Relaxed structures: P63/mmc Ru(0001) on P4/nmm BaHBr(001)

10 cells of Ru(0001) on 3 of BaHBr(001), with [1-100] along [100]; the film is strained by +0.4% and −3.4% in the plane and +0.9% along its normal. The learned potential PET-MAD placed the film on the substrate, for up to three pairs of terminations. DFT then relaxed up to 6 Å on each side of the interface, with the rest of the substrate held and the rest of the film rigid, and the same atoms of each slab alone.

The interface (Ba18Br18H18Ru60), relaxed in r2SCAN+rVV10:
114
Lattice="4.5178 0 0 0 13.5533 0 0 0 46.08" pbc="T T F"
Br 2.258 0.002 6.676
Br 2.258 4.52 6.676
Br 2.258 9.038 6.676
Ba 0 2.261 7.849
Ba 0 6.778 7.849
Ba 0 11.296 7.849
H 0 0 9.261
H 2.254 2.257 9.261
H 0 4.518 9.261
H 2.254 6.775 9.261
H 0 9.035 9.261
H 2.254 11.293 9.261
Ba 2.254 0.003 10.678
Ba 2.254 4.52 10.678
Ba 2.254 9.038 10.678
Br 0 2.259 11.764
Br 0 6.777 11.764
Br 0 11.294 11.764
Br 2.259 0 14.055
Br 2.259 4.518 14.055
Br 2.259 9.036 14.055
Ba 0 2.259 15.151
Ba 0 6.777 15.151
Ba 0 11.294 15.151
H 0 0 16.578
H 2.259 2.259 16.578
H 0 4.518 16.578
H 2.259 6.777 16.578
H 0 9.036 16.578
H 2.259 11.294 16.578
Ba 2.259 0 18.006
Ba 2.259 4.518 18.006
Ba 2.259 9.036 18.006
Br 0 2.259 19.103
Br 0 6.777 19.103
Br 0 11.294 19.103
Br 2.259 0 21.393
Br 2.259 4.518 21.393
Br 2.259 9.036 21.393
Ba 4.513 2.251 22.483
Ba 4.517 6.773 22.476
Ba 4.514 11.307 22.481
H 4.511 0.011 23.92
H 2.252 2.253 23.916
H 4.514 4.489 23.9
H 2.26 6.774 23.871
H 4.515 9.056 23.883
H 2.254 11.306 23.898
Ba 2.251 4.527 25.33
Ba 2.252 9.033 25.305
Ba 2.246 -0.001 25.37
Br 0.003 6.781 26.156
Br 4.507 11.293 26.238
Br 4.498 2.263 26.289
Ru 0.121 1.252 28.803
Ru 0.134 3.969 28.844
Ru 0.116 6.671 28.784
Ru 0.118 12.085 28.795
Ru 2.379 2.618 28.877
Ru 2.378 5.288 28.874
Ru 2.377 8.055 28.875
Ru 0.133 9.372 28.856
Ru 2.379 10.713 28.877
Ru 2.384 13.449 28.874
Ru 3.106 1.237 30.931
Ru 0.85 2.602 30.901
Ru 3.106 3.965 30.936
Ru 0.844 5.317 30.891
Ru 3.106 6.668 30.943
Ru 0.844 8.022 30.895
Ru 3.106 9.377 30.939
Ru 0.848 10.738 30.901
Ru 3.105 12.102 30.933
Ru 0.847 13.445 30.889
Ru 0.111 1.248 33.056
Ru 2.364 2.601 33.057
Ru 0.113 3.957 33.061
Ru 2.362 5.315 33.056
Ru 0.113 6.67 33.06
Ru 2.362 8.023 33.057
Ru 0.114 9.381 33.063
Ru 2.363 10.739 33.058
Ru 0.111 12.092 33.056
Ru 2.365 13.446 33.06
Ru 3.1 1.248 35.228
Ru 0.841 2.603 35.228
Ru 3.1 3.959 35.228
Ru 0.841 5.314 35.228
Ru 3.1 6.67 35.228
Ru 0.841 8.025 35.228
Ru 3.1 9.38 35.228
Ru 0.841 10.736 35.228
Ru 3.1 12.091 35.228
Ru 0.841 13.446 35.228
Ru 0.105 1.249 37.39
Ru 2.364 2.604 37.39
Ru 0.105 3.96 37.39
Ru 2.364 5.315 37.39
Ru 0.105 6.67 37.39
Ru 2.364 8.026 37.39
Ru 0.105 9.381 37.39
Ru 2.364 10.736 37.39
Ru 0.105 12.092 37.39
Ru 2.364 13.447 37.39
Ru 3.095 1.249 39.463
Ru 0.836 2.604 39.463
Ru 3.095 3.959 39.463
Ru 0.836 5.315 39.463
Ru 3.095 6.67 39.463
Ru 0.836 8.025 39.463
Ru 3.095 9.381 39.463
Ru 0.836 10.736 39.463
Ru 3.095 12.091 39.463
Ru 0.836 13.447 39.463

The strained slab of P63/mmc Ru(0001) alone (Ru60), relaxed in r2SCAN+rVV10:
60
Lattice="4.5178 0 0 0 13.5533 0 0 0 24" pbc="T T F"
Ru 0.101 1.251 6.684
Ru 2.359 2.606 6.684
Ru 0.101 3.961 6.684
Ru 2.359 5.317 6.684
Ru 0.101 6.672 6.684
Ru 2.359 8.027 6.684
Ru 0.101 9.383 6.684
Ru 2.359 10.738 6.684
Ru 0.101 12.093 6.684
Ru 2.359 13.449 6.684
Ru 3.088 1.25 8.755
Ru 0.829 2.606 8.755
Ru 3.088 3.961 8.755
Ru 0.829 5.316 8.755
Ru 3.088 6.672 8.755
Ru 0.829 8.027 8.755
Ru 3.088 9.382 8.755
Ru 0.829 10.738 8.755
Ru 3.088 12.093 8.755
Ru 0.829 13.448 8.755
Ru 0.097 1.251 10.895
Ru 2.356 2.606 10.895
Ru 0.097 3.961 10.895
Ru 2.356 5.317 10.895
Ru 0.097 6.672 10.895
Ru 2.356 8.027 10.895
Ru 0.097 9.383 10.895
Ru 2.356 10.738 10.895
Ru 0.097 12.093 10.895
Ru 2.356 13.449 10.895
Ru 3.095 1.251 13.067
Ru 0.836 2.606 13.067
Ru 3.095 3.961 13.067
Ru 0.836 5.317 13.067
Ru 3.095 6.672 13.067
Ru 0.836 8.027 13.067
Ru 3.095 9.383 13.067
Ru 0.836 10.738 13.067
Ru 3.095 12.093 13.067
Ru 0.836 13.449 13.067
Ru 0.1 1.251 15.229
Ru 2.359 2.607 15.229
Ru 0.1 3.962 15.229
Ru 2.359 5.317 15.229
Ru 0.1 6.673 15.229
Ru 2.359 8.028 15.229
Ru 0.1 9.383 15.229
Ru 2.359 10.739 15.229
Ru 0.1 12.094 15.229
Ru 2.359 13.449 15.229
Ru 3.09 1.251 17.302
Ru 0.831 2.607 17.302
Ru 3.09 3.962 17.302
Ru 0.831 5.317 17.302
Ru 3.09 6.673 17.302
Ru 0.831 8.028 17.302
Ru 3.09 9.383 17.302
Ru 0.831 10.739 17.302
Ru 3.09 12.094 17.302
Ru 0.831 13.449 17.302
